Relaxed structures from a DFT study of EtI adsorbed on bare Cu(111)

They can include metastable forms and reference structures, such as a clean host or a free molecule. Learned potentials proposed many of the starting structures, and made any amorphous part.

A slab (C2Cu64H5I), relaxed in r2SCAN+rVV10 with the first 32 atoms held:
72
Lattice="10.07 0 0 -5.035 8.7209 0 0 0 27" pbc="T T F"
Cu 0 1.454 5
Cu 2.518 1.454 5
Cu 5.035 1.454 5
Cu 7.553 1.454 5
Cu -1.259 3.634 5
Cu 1.259 3.634 5
Cu 3.776 3.634 5
Cu 6.294 3.634 5
Cu -2.518 5.814 5
Cu 0 5.814 5
Cu 2.518 5.814 5
Cu 5.035 5.814 5
Cu -3.776 7.994 5
Cu -1.259 7.994 5
Cu 1.259 7.994 5
Cu 3.776 7.994 5
Cu 1.259 0.727 7.056
Cu 3.776 0.727 7.056
Cu 6.294 0.727 7.056
Cu 8.811 0.727 7.056
Cu 0 2.907 7.056
Cu 2.518 2.907 7.056
Cu 5.035 2.907 7.056
Cu 7.553 2.907 7.056
Cu -1.259 5.087 7.056
Cu 1.259 5.087 7.056
Cu 3.776 5.087 7.056
Cu 6.294 5.087 7.056
Cu -2.518 7.267 7.056
Cu 0 7.267 7.056
Cu 2.518 7.267 7.056
Cu 5.035 7.267 7.056
Cu 2.481 0.021 9.1
Cu 4.998 0.019 9.099
Cu 7.517 0.032 9.117
Cu 10.033 0.017 9.092
Cu 1.226 2.204 9.091
Cu 3.741 2.203 9.092
Cu 6.268 2.195 9.106
Cu 8.773 2.203 9.11
Cu -0.045 4.376 9.116
Cu 2.479 4.384 9.093
Cu 4.993 4.385 9.084
Cu 7.526 4.377 9.106
Cu -1.294 6.563 9.1
Cu 1.223 6.561 9.095
Cu 3.737 6.56 9.092
Cu 6.256 6.56 9.093
Cu -0.007 1.46 11.103
Cu 2.48 1.479 11.134
Cu 4.977 1.478 11.122
Cu 1.226 3.66 11.126
Cu 3.725 3.663 11.127
Cu 6.217 3.68 11.089
Cu -0.044 5.849 11.132
Cu 2.472 5.84 11.131
Cu 4.985 5.842 11.13
Cu -2.568 5.854 11.127
Cu -3.817 8.014 11.134
Cu -1.307 8.022 11.137
Cu 1.205 8.013 11.13
Cu 3.739 8.005 11.122
Cu 7.495 1.467 11.177
Cu -1.301 3.679 11.173
I 8.321 2.408 13.582
H 5.194 1.611 13.709
H 6.149 3.949 13.804
C 6.447 3.173 14.51
C 5.44 2.073 14.671
H 4.512 2.5 15.067
H 5.782 1.296 15.355
H 6.799 3.608 15.443

A slab (C2Cu64H5I), relaxed in r2SCAN+rVV10 with the first 32 atoms held:
72
Lattice="10.07 0 0 -5.035 8.7209 0 0 0 27" pbc="T T F"
Cu 0 1.454 5
Cu 2.518 1.454 5
Cu 5.035 1.454 5
Cu 7.553 1.454 5
Cu -1.259 3.634 5
Cu 1.259 3.634 5
Cu 3.776 3.634 5
Cu 6.294 3.634 5
Cu -2.518 5.814 5
Cu 0 5.814 5
Cu 2.518 5.814 5
Cu 5.035 5.814 5
Cu -3.776 7.994 5
Cu -1.259 7.994 5
Cu 1.259 7.994 5
Cu 3.776 7.994 5
Cu 1.259 0.727 7.056
Cu 3.776 0.727 7.056
Cu 6.294 0.727 7.056
Cu 8.811 0.727 7.056
Cu 0 2.907 7.056
Cu 2.518 2.907 7.056
Cu 5.035 2.907 7.056
Cu 7.553 2.907 7.056
Cu -1.259 5.087 7.056
Cu 1.259 5.087 7.056
Cu 3.776 5.087 7.056
Cu 6.294 5.087 7.056
Cu -2.518 7.267 7.056
Cu 0 7.267 7.056
Cu 2.518 7.267 7.056
Cu 5.035 7.267 7.056
Cu 2.491 0.016 9.115
Cu 4.998 0.016 9.104
Cu 7.505 0.017 9.113
Cu 10.033 0.023 9.091
Cu 1.218 2.201 9.092
Cu 3.736 2.203 9.088
Cu 6.262 2.203 9.09
Cu 8.777 2.202 9.091
Cu -0.038 4.378 9.088
Cu 2.479 4.381 9.095
Cu 4.999 4.384 9.099
Cu 7.517 4.38 9.096
Cu -1.294 6.571 9.109
Cu 1.219 6.57 9.107
Cu 3.74 6.563 9.098
Cu 6.257 6.564 9.098
Cu -0.047 1.481 11.129
Cu 2.464 1.494 11.118
Cu 4.99 1.518 11.086
Cu 7.512 1.493 11.12
Cu -1.306 3.656 11.132
Cu 1.213 3.657 11.131
Cu 3.727 3.668 11.133
Cu 6.247 3.667 11.134
Cu -2.576 5.829 11.121
Cu -0.045 5.806 11.107
Cu 2.479 5.832 11.127
Cu 4.987 5.841 11.135
Cu -3.836 8.022 11.129
Cu 3.738 8.022 11.131
Cu -1.322 8.023 11.175
Cu 1.229 8.028 11.171
I -0.113 7.83 13.589
H 2.673 1.421 13.701
H 5.177 1.763 13.799
C 4.651 1.12 14.507
C 3.195 1.447 14.664
H 3.103 2.466 15.052
H 2.692 0.768 15.353
H 5.202 1.036 15.441

A slab (C2Cu64H5I), relaxed in r2SCAN+rVV10 with the first 32 atoms held:
72
Lattice="10.07 0 0 -5.035 8.7209 0 0 0 27" pbc="T T F"
Cu 0 1.454 5
Cu 2.518 1.454 5
Cu 5.035 1.454 5
Cu 7.553 1.454 5
Cu -1.259 3.634 5
Cu 1.259 3.634 5
Cu 3.776 3.634 5
Cu 6.294 3.634 5
Cu -2.518 5.814 5
Cu 0 5.814 5
Cu 2.518 5.814 5
Cu 5.035 5.814 5
Cu -3.776 7.994 5
Cu -1.259 7.994 5
Cu 1.259 7.994 5
Cu 3.776 7.994 5
Cu 1.259 0.727 7.056
Cu 3.776 0.727 7.056
Cu 6.294 0.727 7.056
Cu 8.811 0.727 7.056
Cu 0 2.907 7.056
Cu 2.518 2.907 7.056
Cu 5.035 2.907 7.056
Cu 7.553 2.907 7.056
Cu -1.259 5.087 7.056
Cu 1.259 5.087 7.056
Cu 3.776 5.087 7.056
Cu 6.294 5.087 7.056
Cu -2.518 7.267 7.056
Cu 0 7.267 7.056
Cu 2.518 7.267 7.056
Cu 5.035 7.267 7.056
Cu 2.488 0.015 9.114
Cu 4.989 0.017 9.103
Cu 7.521 0.025 9.084
Cu 10.034 0.024 9.092
Cu 1.221 2.2 9.092
Cu 3.738 2.201 9.095
Cu 6.259 2.202 9.096
Cu 8.776 2.2 9.092
Cu -0.039 4.393 9.115
Cu 2.481 4.379 9.096
Cu 4.997 4.381 9.101
Cu 7.516 4.378 9.094
Cu -1.293 6.562 9.11
Cu 1.213 6.558 9.104
Cu 3.741 6.563 9.094
Cu 6.255 6.564 9.09
Cu -0.047 1.48 11.129
Cu 2.466 1.49 11.131
Cu 4.99 1.493 11.122
Cu 7.508 1.482 11.132
Cu -1.315 3.647 11.12
Cu 1.22 3.652 11.129
Cu 3.729 3.66 11.135
Cu 6.24 3.655 11.136
Cu -2.6 5.821 11.103
Cu 2.484 5.838 11.119
Cu 4.981 5.841 11.136
Cu -3.838 8.02 11.123
Cu 1.239 8.041 11.087
Cu 3.733 8.023 11.128
Cu -0.036 5.829 11.175
Cu -1.308 8.039 11.172
I -0.846 6.772 13.586
H 2.332 6.203 13.717
H 1.21 8.466 13.799
C 0.969 7.674 14.51
C 2.054 6.652 14.677
H 2.948 7.149 15.069
H 1.77 5.857 15.367
H 0.585 8.087 15.44

A slab (C2Cu64H5I), relaxed in rev-vdW-DF2 with the first 32 atoms held:
72
Lattice="10.204 0 0 -5.102 8.8369 0 0 0 27.3591" pbc="T T F"
Cu 0 1.473 5.066
Cu 2.551 1.473 5.066
Cu 5.102 1.473 5.066
Cu 7.653 1.473 5.066
Cu -1.276 3.682 5.066
Cu 1.276 3.682 5.066
Cu 3.826 3.682 5.066
Cu 6.378 3.682 5.066
Cu -2.551 5.891 5.066
Cu 0 5.891 5.066
Cu 2.551 5.891 5.066
Cu 5.102 5.891 5.066
Cu -3.826 8.1 5.066
Cu -1.276 8.1 5.066
Cu 1.276 8.1 5.066
Cu 3.826 8.1 5.066
Cu 1.276 0.737 7.15
Cu 3.826 0.737 7.15
Cu 6.378 0.737 7.15
Cu 8.928 0.737 7.15
Cu 0 2.946 7.15
Cu 2.551 2.946 7.15
Cu 5.102 2.946 7.15
Cu 7.653 2.946 7.15
Cu -1.276 5.155 7.15
Cu 1.276 5.155 7.15
Cu 3.826 5.155 7.15
Cu 6.378 5.155 7.15
Cu -2.551 7.364 7.15
Cu 0 7.364 7.15
Cu 2.552 7.364 7.15
Cu 5.102 7.364 7.15
Cu 2.517 0.019 9.218
Cu 5.067 0.016 9.216
Cu 7.619 0.03 9.235
Cu 10.17 0.015 9.21
Cu 1.246 2.231 9.209
Cu 3.793 2.231 9.21
Cu 6.354 2.223 9.223
Cu 8.892 2.229 9.229
Cu -0.042 4.432 9.233
Cu 2.515 4.441 9.212
Cu 5.061 4.442 9.201
Cu 7.628 4.434 9.222
Cu -1.308 6.649 9.218
Cu 1.241 6.646 9.214
Cu 3.789 6.646 9.211
Cu 6.342 6.645 9.212
Cu -0.003 1.477 11.248
Cu 6.306 3.726 11.233
Cu 2.517 1.495 11.282
Cu 5.048 1.494 11.267
Cu 7.599 1.485 11.321
Cu -1.314 3.722 11.314
Cu 1.245 3.704 11.275
Cu 3.78 3.708 11.275
Cu -2.597 5.925 11.276
Cu -0.04 5.921 11.281
Cu 2.509 5.914 11.28
Cu 5.056 5.917 11.279
Cu -3.863 8.117 11.282
Cu -1.319 8.125 11.285
Cu 1.226 8.116 11.278
Cu 3.793 8.11 11.27
I 8.407 2.401 13.792
H 5.248 1.634 13.931
H 6.239 3.97 14.017
C 6.534 3.186 14.728
C 5.512 2.095 14.897
H 4.587 2.535 15.309
H 5.853 1.306 15.582
H 6.896 3.623 15.665

A slab (C2Cu64H5I), relaxed in vdW-DF2 with the first 32 atoms held:
72
Lattice="10.6168 0 0 -5.3084 9.1944 0 0 0 28.4661" pbc="T T F"
Cu 0 1.533 5.271
Cu 2.655 1.533 5.271
Cu 5.308 1.533 5.271
Cu 7.963 1.533 5.271
Cu -1.327 3.831 5.271
Cu 1.327 3.831 5.271
Cu 3.981 3.831 5.271
Cu 6.636 3.831 5.271
Cu -2.655 6.13 5.271
Cu 0 6.13 5.271
Cu 2.655 6.13 5.271
Cu 5.308 6.13 5.271
Cu -3.981 8.428 5.271
Cu -1.327 8.428 5.271
Cu 1.327 8.428 5.271
Cu 3.981 8.428 5.271
Cu 1.327 0.766 7.439
Cu 3.981 0.766 7.439
Cu 6.636 0.766 7.439
Cu 9.289 0.766 7.439
Cu 0 3.065 7.439
Cu 2.655 3.065 7.439
Cu 5.308 3.065 7.439
Cu 7.963 3.065 7.439
Cu -1.327 5.363 7.439
Cu 1.327 5.363 7.439
Cu 3.981 5.363 7.439
Cu 6.636 5.363 7.439
Cu -2.655 7.662 7.439
Cu 0 7.662 7.439
Cu 2.655 7.662 7.439
Cu 5.308 7.662 7.439
Cu 2.63 0.014 9.586
Cu 5.284 0.011 9.582
Cu 7.939 0.024 9.607
Cu 10.594 0.013 9.582
Cu 1.304 2.314 9.581
Cu 3.955 2.315 9.578
Cu 6.622 2.306 9.602
Cu 9.257 2.307 9.606
Cu -0.022 4.611 9.585
Cu 2.63 4.612 9.586
Cu 5.28 4.612 9.577
Cu 7.94 4.613 9.582
Cu -1.352 6.909 9.589
Cu 1.304 6.907 9.585
Cu 3.956 6.907 9.582
Cu 6.611 6.909 9.588
Cu -0.004 1.542 11.723
Cu 2.631 1.547 11.742
Cu 5.266 1.544 11.715
Cu 1.306 3.845 11.742
Cu 3.955 3.846 11.738
Cu -1.347 3.861 11.727
Cu 6.601 3.863 11.715
Cu -2.681 6.146 11.747
Cu -0.025 6.143 11.746
Cu 2.631 6.141 11.743
Cu 5.283 6.141 11.747
Cu -4.002 8.44 11.746
Cu -1.356 8.441 11.744
Cu 1.293 8.43 11.728
Cu 3.97 8.427 11.724
Cu 7.936 1.546 11.813
H 4.851 1.538 14.646
H 6.385 3.559 14.643
I 8.146 1.518 14.909
C 6.398 2.834 15.454
C 5.109 2.039 15.581
H 4.295 2.731 15.822
H 5.17 1.292 16.373
H 6.722 3.299 16.38
